Relaxed crystal structures

SrHg (Pm-3m), relaxed in r2SCAN:
{"group": "Pm-3m", "cell": {"a": 3.969}, "sites": [["Sr", "1a", 0, 0, 0], ["Hg", "1b", 0.5, 0.5, 0.5]]}

SrPd (Pm-3m), relaxed in r2SCAN:
{"group": "Pm-3m", "cell": {"a": 3.705}, "sites": [["Sr", "1a", 0, 0, 0], ["Pd", "1b", 0.5, 0.5, 0.5]]}

BaCa (Pm-3m), relaxed in r2SCAN:
{"group": "Pm-3m", "cell": {"a": 4.781}, "sites": [["Ca", "1a", 0, 0, 0], ["Ba", "1b", 0.5, 0.5, 0.5]]}
